Relaxed structures: P42/mnm IrO2(100) on P63/mmc MoS2(0001)

5 cells of IrO2(100) on 8 of MoS2(0001), with [001] along [11-20]; the film is strained by +0.5% and −1.6% in the plane and +1.1% along its normal. The learned potential PET-MAD placed the film on the substrate, for up to three pairs of terminations. DFT then relaxed up to 6 Å on each side of the interface, with the rest of the substrate held and the rest of the film rigid, and the same atoms of each slab alone.

The interface (30 Ir, 32 Mo, 60 O and 64 S atoms), relaxed in r2SCAN+rVV10:
186
Lattice="3.1748 0 0 0 21.9954 0 0 0 51.2" pbc="T T F"
S 1.586 0.918 6.851
S 3.174 3.667 6.851
S 1.586 6.417 6.851
S 3.174 9.166 6.851
S 1.586 11.916 6.851
S 3.174 14.665 6.851
S 1.586 17.414 6.851
S 3.173 20.164 6.851
Mo 3.173 1.833 8.407
Mo 1.585 4.583 8.407
Mo 3.173 7.332 8.407
Mo 1.585 10.082 8.407
Mo 3.173 12.831 8.407
Mo 1.585 15.58 8.407
Mo 3.173 18.33 8.407
Mo 1.585 21.079 8.407
S 1.585 0.918 9.962
S 3.173 3.668 9.962
S 1.585 6.417 9.962
S 3.173 9.167 9.962
S 1.585 11.916 9.962
S 3.173 14.665 9.962
S 1.585 17.415 9.962
S 3.173 20.164 9.962
S 0 1.833 13.012
S 1.587 4.582 13.012
S 0 7.332 13.012
S 1.587 10.081 13.012
S 0 12.831 13.012
S 1.587 15.58 13.012
S 0 18.329 13.012
S 1.587 21.079 13.012
Mo 1.587 0.916 14.568
Mo 0 3.666 14.568
Mo 1.587 6.415 14.568
Mo 0 9.165 14.568
Mo 1.587 11.914 14.568
Mo 0 14.664 14.568
Mo 1.587 17.413 14.568
Mo 0 20.163 14.568
S 0 1.833 16.123
S 1.587 4.582 16.123
S 0 7.332 16.123
S 1.587 10.081 16.123
S 0 12.831 16.123
S 1.587 15.58 16.123
S 0 18.329 16.123
S 1.587 21.079 16.123
S 1.587 0.916 19.213
S 0 3.666 19.213
S 1.587 6.415 19.213
S 0 9.165 19.213
S 1.587 11.914 19.213
S 0 14.664 19.213
S 1.587 17.413 19.213
S 0 20.163 19.213
Mo 0 1.833 20.769
Mo 1.587 4.582 20.769
Mo 0 7.332 20.769
Mo 1.587 10.081 20.769
Mo 0 12.831 20.769
Mo 1.587 15.58 20.769
Mo 0 18.329 20.769
Mo 1.587 21.079 20.769
S 1.587 0.916 22.325
S 0 3.666 22.325
S 1.587 6.415 22.325
S 0 9.165 22.325
S 1.587 11.914 22.325
S 0 14.664 22.325
S 1.587 17.413 22.325
S 0 20.163 22.325
S 0.016 1.822 25.444
S 1.612 4.591 25.417
S 0.003 7.337 25.441
S 1.584 10.073 25.43
S 3.149 12.846 25.423
S 1.57 15.576 25.448
S 3.158 18.33 25.423
S 1.6 21.092 25.436
Mo 1.602 0.921 27.01
Mo 0.028 3.668 26.969
Mo 1.593 6.417 26.989
Mo 0 9.169 26.997
Mo 1.563 11.914 26.966
Mo 3.156 14.666 27.006
Mo 1.566 17.417 26.984
Mo 0.009 20.163 26.979
S 1.625 4.577 28.515
S 1.59 10.101 28.54
S 3.137 12.812 28.524
S 3.147 18.339 28.525
S 1.61 21.064 28.546
S 0.013 1.857 28.559
S 3.171 7.329 28.556
S 1.573 15.593 28.566
O 0.736 0.302 31.163
O 0.711 4.673 31.185
O 0.771 9.054 31.152
O 0.839 13.517 31.189
O 0.821 17.835 31.168
Ir 2.309 3.905 32.034
Ir 2.361 8.3 32.01
Ir 2.417 12.731 32.026
Ir 2.401 17.082 32.025
Ir 2.327 21.525 32.007
O 0.731 2.963 32.812
O 0.77 7.368 32.805
O 0.818 11.772 32.792
O 0.809 16.158 32.822
O 0.75 20.573 32.786
O 2.34 0.728 33.512
O 2.35 5.137 33.509
O 2.375 9.538 33.486
O 2.388 13.924 33.531
O 2.364 18.342 33.483
Ir 0.791 10.478 34.249
Ir 0.771 19.28 34.246
Ir 0.754 1.675 34.265
Ir 0.768 6.08 34.263
Ir 0.797 14.874 34.276
O 2.344 2.558 35.094
O 2.356 6.963 35.09
O 2.375 11.357 35.086
O 2.382 15.76 35.097
O 2.36 20.159 35.083
O 0.771 0.352 35.714
O 0.768 4.756 35.713
O 0.775 9.156 35.705
O 0.781 13.55 35.721
O 0.779 17.957 35.705
Ir 2.358 3.877 36.534
Ir 2.361 8.278 36.532
Ir 2.366 12.671 36.535
Ir 2.366 17.078 36.532
Ir 2.361 21.471 36.533
O 0.775 2.991 37.348
O 0.775 7.39 37.348
O 0.775 11.789 37.348
O 0.775 16.188 37.348
O 0.775 20.587 37.348
O 2.364 0.793 37.976
O 2.364 5.192 37.976
O 2.364 9.592 37.976
O 2.364 13.991 37.976
O 2.364 18.39 37.976
Ir 0.776 1.683 38.793
Ir 0.776 6.082 38.793
Ir 0.776 10.481 38.793
Ir 0.776 14.88 38.793
Ir 0.776 19.28 38.793
O 2.362 2.563 39.63
O 2.362 6.962 39.63
O 2.362 11.361 39.63
O 2.362 15.76 39.63
O 2.362 20.159 39.63
O 0.774 0.362 40.233
O 0.774 4.761 40.233
O 0.774 9.16 40.233
O 0.774 13.559 40.233
O 0.774 17.959 40.233
Ir 2.362 3.878 41.073
Ir 2.362 8.277 41.073
Ir 2.362 12.677 41.073
Ir 2.362 17.076 41.073
Ir 2.362 21.475 41.073
O 0.774 2.977 41.889
O 0.774 7.376 41.889
O 0.774 11.775 41.889
O 0.774 16.174 41.889
O 0.774 20.573 41.889
O 2.358 0.787 42.508
O 2.358 5.186 42.508
O 2.358 9.585 42.508
O 2.358 13.985 42.508
O 2.358 18.384 42.508
Ir 0.771 1.72 43.335
Ir 0.771 6.119 43.335
Ir 0.771 10.518 43.335
Ir 0.771 14.917 43.335
Ir 0.771 19.316 43.335
O 2.359 2.283 44.316
O 2.359 6.682 44.316
O 2.359 11.081 44.316
O 2.359 15.48 44.316
O 2.359 19.879 44.316

The strained slab of P42/mnm IrO2(100) alone (30 Ir and 60 O atoms), relaxed in r2SCAN+rVV10:
90
Lattice="3.1748 0 0 0 21.9954 0 0 0 26.88" pbc="T T F"
O 0.776 0.24 6.898
O 0.776 4.639 6.898
O 0.776 9.038 6.898
O 0.777 13.437 6.898
O 0.775 17.836 6.898
Ir 2.363 3.919 7.788
Ir 2.364 8.318 7.788
Ir 2.364 12.717 7.788
Ir 2.363 17.116 7.788
Ir 2.363 21.516 7.788
O 0.776 2.986 8.591
O 0.776 7.385 8.591
O 0.777 11.784 8.591
O 0.775 16.183 8.591
O 0.776 20.582 8.591
O 2.363 0.758 9.265
O 2.363 5.157 9.265
O 2.364 9.556 9.265
O 2.364 13.955 9.265
O 2.363 18.354 9.265
Ir 0.776 1.692 10.038
Ir 0.776 6.091 10.038
Ir 0.776 10.49 10.038
Ir 0.777 14.889 10.038
Ir 0.775 19.288 10.038
O 2.363 2.567 10.873
O 2.363 6.966 10.873
O 2.364 11.365 10.873
O 2.364 15.764 10.873
O 2.363 20.163 10.873
O 0.776 0.364 11.486
O 0.777 4.763 11.486
O 0.776 9.162 11.486
O 0.776 13.561 11.486
O 0.776 17.961 11.486
Ir 2.364 3.888 12.312
Ir 2.364 8.287 12.312
Ir 2.364 12.686 12.312
Ir 2.364 17.085 12.312
Ir 2.364 21.485 12.312
O 0.776 3.003 13.128
O 0.776 7.402 13.128
O 0.776 11.801 13.128
O 0.776 16.2 13.128
O 0.776 20.599 13.128
O 2.365 0.805 13.756
O 2.365 5.205 13.756
O 2.365 9.604 13.756
O 2.365 14.003 13.756
O 2.365 18.402 13.756
Ir 0.777 1.695 14.573
Ir 0.777 6.094 14.573
Ir 0.777 10.493 14.573
Ir 0.777 14.893 14.573
Ir 0.777 19.292 14.573
O 2.364 2.575 15.41
O 2.364 6.974 15.41
O 2.364 11.373 15.41
O 2.364 15.772 15.41
O 2.364 20.171 15.41
O 0.775 0.374 16.013
O 0.775 4.773 16.013
O 0.775 9.172 16.013
O 0.775 13.572 16.013
O 0.775 17.971 16.013
Ir 2.363 3.89 16.853
Ir 2.363 8.29 16.853
Ir 2.363 12.689 16.853
Ir 2.363 17.088 16.853
Ir 2.363 21.487 16.853
O 0.775 2.989 17.669
O 0.775 7.388 17.669
O 0.775 11.787 17.669
O 0.775 16.186 17.669
O 0.775 20.585 17.669
O 2.36 0.799 18.288
O 2.36 5.198 18.288
O 2.36 9.598 18.288
O 2.36 13.997 18.288
O 2.36 18.396 18.288
Ir 0.772 1.732 19.115
Ir 0.772 6.131 19.115
Ir 0.772 10.53 19.115
Ir 0.772 14.929 19.115
Ir 0.772 19.328 19.115
O 2.36 2.295 20.096
O 2.36 6.694 20.096
O 2.36 11.093 20.096
O 2.36 15.492 20.096
O 2.36 19.891 20.096
